Relaxed point defects in Zn12Cs7InSe16 (P1)

Each is one defect in a periodic cell, named by the atoms that it adds and removes. Nearby atoms may have rearranged, and its site needn't be the most stable one. Unless it was free, the lattice is the bulk crystal's, which may come from another functional.

One Zn vacancy (Cs14In2Se32Zn23), relaxed in r2SCAN+rVV10:
71
Lattice="-9.0318 5.8377 7.2308 -18.0828 11.6773 -0.038 -24.1056 -0.0173 14.4575" pbc="T T T"
Se -13.394 7.384 2.203
Se -16.416 10.149 2.26
Zn -8.916 3.188 3.64
Zn -12.046 5.908 3.635
Zn -15.068 8.492 3.618
Zn -18.081 8.994 3.635
Zn -6.021 2.645 3.692
Zn -21.164 11.631 3.676
Se -13.431 4.296 4.991
Se -16.723 7.353 4.997
Se -19.741 10.148 5.019
Se -10.292 1.502 5.108
Se -7.337 4.305 5.068
Se -22.43 13.227 5.073
Zn -19.578 7.303 7.119
Cs -13.721 7.23 7.218
Cs -16.771 10.14 7.223
Cs -22.592 10.176 7.219
Cs -13.441 1.449 7.314
Cs -16.611 4.516 7.286
Cs -10.201 4.592 7.267
Cs -25.462 13.046 7.292
Se -22.931 7.342 9.42
Se -25.817 10.116 9.434
Se -28.473 13.219 9.439
Se -31.481 15.975 9.444
Se -16.409 1.532 9.452
Se -19.424 4.288 9.511
Se -16.694 7.364 9.508
Se -19.66 10.184 9.504
Zn -18.014 5.784 10.849
In -21.056 8.384 10.779
Zn -30.01 9.018 10.849
Zn -33.136 11.728 10.83
Zn -33.148 14.853 10.835
Zn -18.084 2.633 10.877
Zn -21.092 3.144 10.892
Zn -24.174 5.776 10.939
Zn -27.122 8.468 10.889
Zn -24.224 9.029 10.884
Zn -27.143 11.681 10.851
Zn -30.107 14.323 10.883
Se -34.527 10.133 12.207
Se -31.816 13.223 12.238
Se -19.737 1.497 12.253
Se -22.756 4.289 12.278
Se -31.382 7.333 12.331
Se -25.457 7.377 12.321
Se -28.431 10.132 12.277
Se -34.801 15.951 12.258
Cs -34.814 13.065 14.427
Cs -37.875 15.963 14.426
Cs -25.622 4.349 14.463
Cs -28.479 7.205 14.545
Cs -34.534 7.281 14.531
Cs -37.702 10.343 14.492
Cs -31.305 10.417 14.489
Se -44.012 13.177 16.623
Se -28.825 4.268 16.681
Se -31.483 7.37 16.687
Se -34.489 10.13 16.694
Se -37.801 13.189 16.71
Se -40.759 15.989 16.704
In -42.157 14.218 18.018
Zn -30.15 5.835 18.099
Zn -33.117 8.473 18.133
Zn -36.155 9.01 18.085
Zn -39.106 11.616 18.066
Zn -45.312 14.864 18.09
Se -34.829 7.385 19.496
Se -37.813 10.103 19.508
